Relaxed structures: Pm-3m LaZn(110) on F-43m CuI(110)

4 cells of LaZn(110) on 3 of CuI(110), with [001] along [1-1-2]; the film is strained by −1.9% and −1.9% in the plane and +2.1% along its normal. The learned potential PET-MAD placed the film on the substrate, for up to three pairs of terminations. DFT then relaxed up to 6 Å on each side of the interface, with the rest of the substrate held and the rest of the film rigid, and the same atoms of each slab alone.

The interface (27 Cu, 27 I, 20 La and 20 Zn atoms), relaxed in r2SCAN+rVV10:
94
Lattice="4.2321 5.9851 0 -8.4643 5.9851 0 0 0 44.8" pbc="T T F"
I -6.365 7.417 7.286
I -2.132 7.417 7.286
I 2.1 7.417 7.286
Cu -0.018 0.667 8.478
Cu -4.25 6.653 8.478
Cu -0.018 6.653 8.478
Cu -2.094 2.717 9.469
Cu -6.327 8.703 9.469
Cu -2.094 8.703 9.469
I -4.219 4.346 9.601
I 0.013 4.346 9.601
I -4.219 10.332 9.601
Cu -4.226 5.941 11.602
Cu 0.006 5.941 11.602
Cu -4.226 11.926 11.602
I -6.344 7.434 11.724
I -2.112 7.434 11.724
I 2.12 7.434 11.724
Cu -2.116 2.993 13.798
Cu 2.116 2.993 13.798
I -4.232 4.489 13.798
I 0 4.489 13.798
Cu -2.116 8.978 13.798
I -4.232 10.474 13.798
Cu 0 0 15.914
I -2.116 1.496 15.914
Cu -4.232 5.985 15.914
Cu 0 5.985 15.914
I -6.348 7.481 15.914
I -2.116 7.481 15.914
Cu -2.116 2.993 18.03
Cu 2.116 2.993 18.03
I -4.232 4.489 18.03
I 0 4.489 18.03
Cu -2.116 8.978 18.03
I -4.232 10.474 18.03
Cu -4.289 6.023 20.137
Cu 0.015 5.988 20.145
I -2.113 7.448 20.128
I 2.159 7.438 20.066
I -6.399 7.503 20.162
Cu -4.201 11.886 20.206
Cu -2.001 3.162 21.973
I -4.176 4.469 22.238
Cu -2.081 9.006 22.178
I -4.271 10.352 22.279
I 0.063 4.633 22.387
Cu 2.06 2.973 22.465
I -1.867 1.572 24.024
I -6.442 6.9 24.039
I -2.235 7.635 24.451
Cu -4.598 4.904 24.909
Cu 2.361 3.816 24.956
La -1.429 4.51 25.634
Cu 2.833 5.852 26.225
La 0.418 7.782 26.532
La -3.14 10.326 26.62
La -5.565 7.53 26.99
Zn 1.263 4.243 27.105
Zn -0.316 1.869 27.187
Zn -4.119 4.758 27.242
Zn -2.509 6.993 27.396
Zn -2.149 3.362 28.667
Zn -0.529 5.626 28.691
La 2.78 6.03 29.362
Zn -6.705 5.841 29.475
Zn -4.377 9.12 29.499
La -1.15 8.866 29.654
La 0.757 2.974 29.803
La -3.438 5.948 29.872
Zn -0.284 1.507 32.326
Zn -4.516 4.499 32.326
La -1.342 4.499 32.326
Zn 1.832 4.499 32.326
La -5.574 7.492 32.326
Zn -2.4 7.492 32.326
La 0.774 7.492 32.326
La -3.458 10.484 32.326
La 0.774 2.992 34.898
La -3.458 5.985 34.898
La 2.89 5.985 34.898
La -1.342 8.977 34.898
Zn -2.394 3 35.161
Zn -6.626 5.992 35.161
Zn -0.278 5.992 35.161
Zn -4.51 8.985 35.161
Zn -0.262 1.492 37.465
Zn -4.494 4.485 37.465
Zn 1.854 4.485 37.465
Zn -2.378 7.477 37.465
La -1.322 4.486 37.704
La -5.554 7.478 37.704
La 0.794 7.478 37.704
La -3.438 10.471 37.704

The strained slab of Pm-3m LaZn(110) alone (20 La and 20 Zn atoms), relaxed in r2SCAN+rVV10:
40
Lattice="4.2321 5.9851 0 -8.4643 5.9851 0 0 0 24" pbc="T T F"
La -5.222 7.179 6.576
La 1.126 7.179 6.578
Zn 0.173 1.582 6.926
Zn -4.497 3.957 6.926
Zn 1.851 3.957 6.924
La -1.26 4.378 6.935
Zn -1.944 7.566 6.928
La -3.376 10.363 6.934
Zn -2.819 2.686 9.222
La -3.295 5.812 9.25
La 3.054 5.812 9.246
Zn -6.535 6.407 9.219
Zn -0.188 6.407 9.221
Zn -4.934 8.67 9.22
La 0.36 3.228 9.495
La -1.757 9.213 9.497
Zn -0.252 1.418 12.008
Zn -4.484 4.411 12.008
La -1.31 4.411 12.008
Zn 1.864 4.411 12.008
La -5.542 7.403 12.008
Zn -2.368 7.403 12.008
La 0.806 7.403 12.008
La -3.426 10.396 12.008
La 0.806 2.904 14.58
La -3.426 5.896 14.58
La 2.922 5.896 14.58
La -1.31 8.889 14.58
Zn -2.361 2.911 14.843
Zn -6.594 5.904 14.843
Zn -0.245 5.904 14.843
Zn -4.478 8.896 14.843
Zn -0.23 1.403 17.147
Zn -4.462 4.396 17.147
Zn 1.886 4.396 17.147
Zn -2.346 7.389 17.147
La -1.29 4.397 17.386
La -5.522 7.39 17.386
La 0.826 7.39 17.386
La -3.406 10.382 17.386
